Relaxed structures: Fd-3m MgSc2S4(110) on F-43m AlSb(110)

1 cell of MgSc2S4(110) on 3 of AlSb(110), with [1-10] along [1-1-2]; the film is strained by +0.4% and +0.4% in the plane and −0.3% along its normal. The learned potential PET-MAD placed the film on the substrate, for up to three pairs of terminations. DFT then relaxed up to 6 Å on each side of the interface, with the rest of the substrate held and the rest of the film rigid, and the same atoms of each slab alone.

The interface (33 Al, 10 Mg, 40 S, 33 Sb and 20 Sc atoms), relaxed in r2SCAN+rVV10:
136
Lattice="4.3594 6.1652 0 -8.7189 6.1652 0 0 0 56" pbc="T T F"
Sb -2.184 1.735 6.742
Sb -6.543 7.9 6.742
Sb -2.184 7.9 6.742
Al -0.007 0.486 7.552
Al -4.366 6.652 7.552
Al -0.007 6.652 7.552
Al -2.177 3.056 9.07
Al -6.537 9.221 9.07
Al -2.177 9.221 9.07
Sb -4.357 4.606 9.208
Sb 0.002 4.606 9.208
Sb -4.357 10.772 9.208
Sb -2.178 1.57 11.322
Sb -6.538 7.736 11.322
Sb -2.178 7.736 11.322
Al -0.001 0.02 11.368
Al -4.36 6.186 11.368
Al -0.001 6.186 11.368
Al -2.18 3.083 13.525
Al 2.18 3.083 13.525
Sb -4.359 4.624 13.525
Sb 0 4.624 13.525
Al -2.18 9.248 13.525
Sb -4.359 10.789 13.525
Al 0 0 15.705
Sb -2.18 1.541 15.705
Al -4.359 6.165 15.705
Al 0 6.165 15.705
Sb -6.539 7.707 15.705
Sb -2.18 7.707 15.705
Al -2.18 3.083 17.884
Al 2.18 3.083 17.884
Sb -4.359 4.624 17.884
Sb 0 4.624 17.884
Al -2.18 9.248 17.884
Sb -4.359 10.789 17.884
Al 0 0 20.064
Sb -2.18 1.541 20.064
Al -4.359 6.165 20.064
Al 0 6.165 20.064
Sb -6.539 7.707 20.064
Sb -2.18 7.707 20.064
Al -2.18 3.083 22.244
Al 2.18 3.083 22.244
Sb -4.359 4.624 22.244
Sb 0 4.624 22.244
Al -2.18 9.248 22.244
Sb -4.359 10.789 22.244
Al -0.034 0.034 24.371
Al -4.344 6.141 24.426
Al -0.003 6.173 24.421
Sb -6.538 7.684 24.4
Sb -2.185 7.715 24.419
Sb -2.194 1.59 24.507
Sb -4.404 10.812 26.495
Sb -4.366 4.531 26.595
Sb 0.007 4.633 26.606
Al -6.547 9.231 26.567
Al -2.258 9.218 26.626
Al -2.148 3.039 26.819
Al -4.238 6.549 28.265
Al -0.057 6.385 28.622
Al 4.294 6.148 28.683
Sb -6.561 7.684 28.766
Sb -2.168 7.951 28.953
Sb -2.163 1.643 29.194
S -4.212 10.628 30.184
S -0.11 4.882 30.443
Sc 2.119 3.696 30.703
S -3.751 4.658 31.931
Sc -1.61 3.359 31.976
S 0.713 2.053 32.167
Mg -3.825 11.899 32.215
S -1.452 7.957 32.262
Sc 0.419 6.4 32.462
S 2.569 5.096 32.727
Mg -3.29 6.693 33.056
S -2.684 1.953 33.851
Sc -0.479 9.56 33.878
S -0.611 4.752 34.003
Sc 1.588 3.335 34.197
S -4.955 8.047 34.186
S -2.602 11.033 34.162
S -3.89 4.873 35.87
Mg 2.74 7.194 35.887
S -1.554 8.135 35.906
Sc -3.742 9.512 35.947
S 0.703 1.804 36.016
S 2.784 4.74 36.036
Sc -5.938 6.423 35.955
Mg -1.604 5.697 36.06
S -4.9 8.011 37.723
S -2.574 10.986 37.719
Sc 1.709 3.331 37.827
Sc -0.472 9.495 37.822
S -0.394 4.819 37.93
S 1.637 8.012 37.926
S 0.603 1.939 39.698
Sc -1.562 3.334 39.699
S -3.727 4.723 39.698
S 2.671 4.837 39.699
Sc 0.624 6.417 39.699
Mg -3.733 7.173 39.699
S -1.426 7.989 39.699
Mg -3.742 11.817 39.7
S -0.394 4.82 41.467
S 1.639 8.011 41.471
Sc 1.708 3.33 41.57
Sc -0.471 9.497 41.575
S -4.902 8.012 41.674
S -2.573 10.984 41.678
S 0.754 1.824 43.447
S 2.812 4.723 43.446
S -3.868 4.837 43.447
Mg -1.562 5.652 43.448
Sc -5.915 6.417 43.447
Mg 2.807 7.173 43.447
S -1.577 8.104 43.446
Sc -3.742 9.499 43.447
S -4.886 7.997 45.231
S -2.538 10.964 45.195
Sc 1.777 3.278 45.253
S -0.341 4.782 45.32
Sc -0.44 9.475 45.441
S 1.673 7.981 45.545
Mg -3.87 11.898 46.862
S 0.505 1.918 47.142
Sc -1.582 3.572 47.088
S 2.639 4.936 47.137
Sc 0.387 6.354 47.088
S -3.696 4.754 47.194
S -1.433 7.952 47.192
Mg -3.774 7.208 47.439
Sc 1.807 3.263 48.748
S -0.281 4.738 48.926
S -5.058 8.128 49.251

The strained slab of Fd-3m MgSc2S4(110) alone (10 Mg, 40 S and 20 Sc atoms), relaxed in r2SCAN+rVV10:
70
Lattice="4.3594 6.1652 0 -8.7189 6.1652 0 0 0 32" pbc="T T F"
S -0.246 4.894 6.628
S -4.667 8.702 6.578
Sc 1.785 3.465 6.955
S -3.703 4.617 8.139
Mg -3.77 6.993 8.095
S 0.566 1.995 8.414
Sc -1.478 3.564 8.439
S -1.531 7.99 8.372
Sc 0.365 6.407 8.534
Mg -3.958 9.981 8.518
S 2.617 5.063 8.605
S 1.641 8.076 9.985
Sc -0.485 9.558 10.031
S -4.867 8.067 10.233
Sc 1.664 3.318 10.307
S -0.446 4.855 10.282
S -2.607 11.026 10.257
S -3.922 4.838 12.037
Mg 2.758 7.182 11.994
S -1.546 8.143 12.044
S 0.734 1.797 12.105
S 2.811 4.73 12.116
Sc -5.92 6.402 12.05
Sc -3.708 9.495 12.076
Mg -1.687 5.742 12.194
S -4.907 7.998 13.829
S -2.581 10.973 13.825
Sc 1.702 3.318 13.934
Sc -0.478 9.482 13.929
S -0.4 4.806 14.036
S 1.631 8 14.033
S 0.596 1.926 15.805
Sc -1.569 3.321 15.805
S -3.734 4.71 15.805
S 2.664 4.824 15.805
Sc 0.618 6.404 15.806
Mg -3.739 7.16 15.805
S -1.432 7.976 15.805
Mg -3.748 11.804 15.807
S -0.401 4.808 17.573
S 1.632 7.998 17.578
Sc 1.701 3.317 17.677
Sc -0.477 9.484 17.682
S -4.908 8 17.781
S -2.58 10.972 17.784
S 0.747 1.811 19.553
S 2.805 4.711 19.553
S -3.875 4.824 19.553
Mg -1.569 5.639 19.555
Sc -5.921 6.404 19.553
Mg 2.8 7.16 19.553
S -1.583 8.091 19.553
Sc -3.748 9.486 19.553
S -4.892 7.984 21.337
S -2.545 10.951 21.302
Sc 1.771 3.265 21.36
S -0.347 4.769 21.426
Sc -0.446 9.462 21.548
S 1.666 7.968 21.651
Mg -3.877 11.885 22.968
S 0.499 1.905 23.249
Sc -1.588 3.559 23.195
S 2.633 4.923 23.244
Sc 0.38 6.341 23.194
S -3.703 4.742 23.3
S -1.44 7.939 23.298
Mg -3.78 7.195 23.545
Sc 1.8 3.25 24.854
S -0.287 4.725 25.033
S -5.064 8.115 25.358
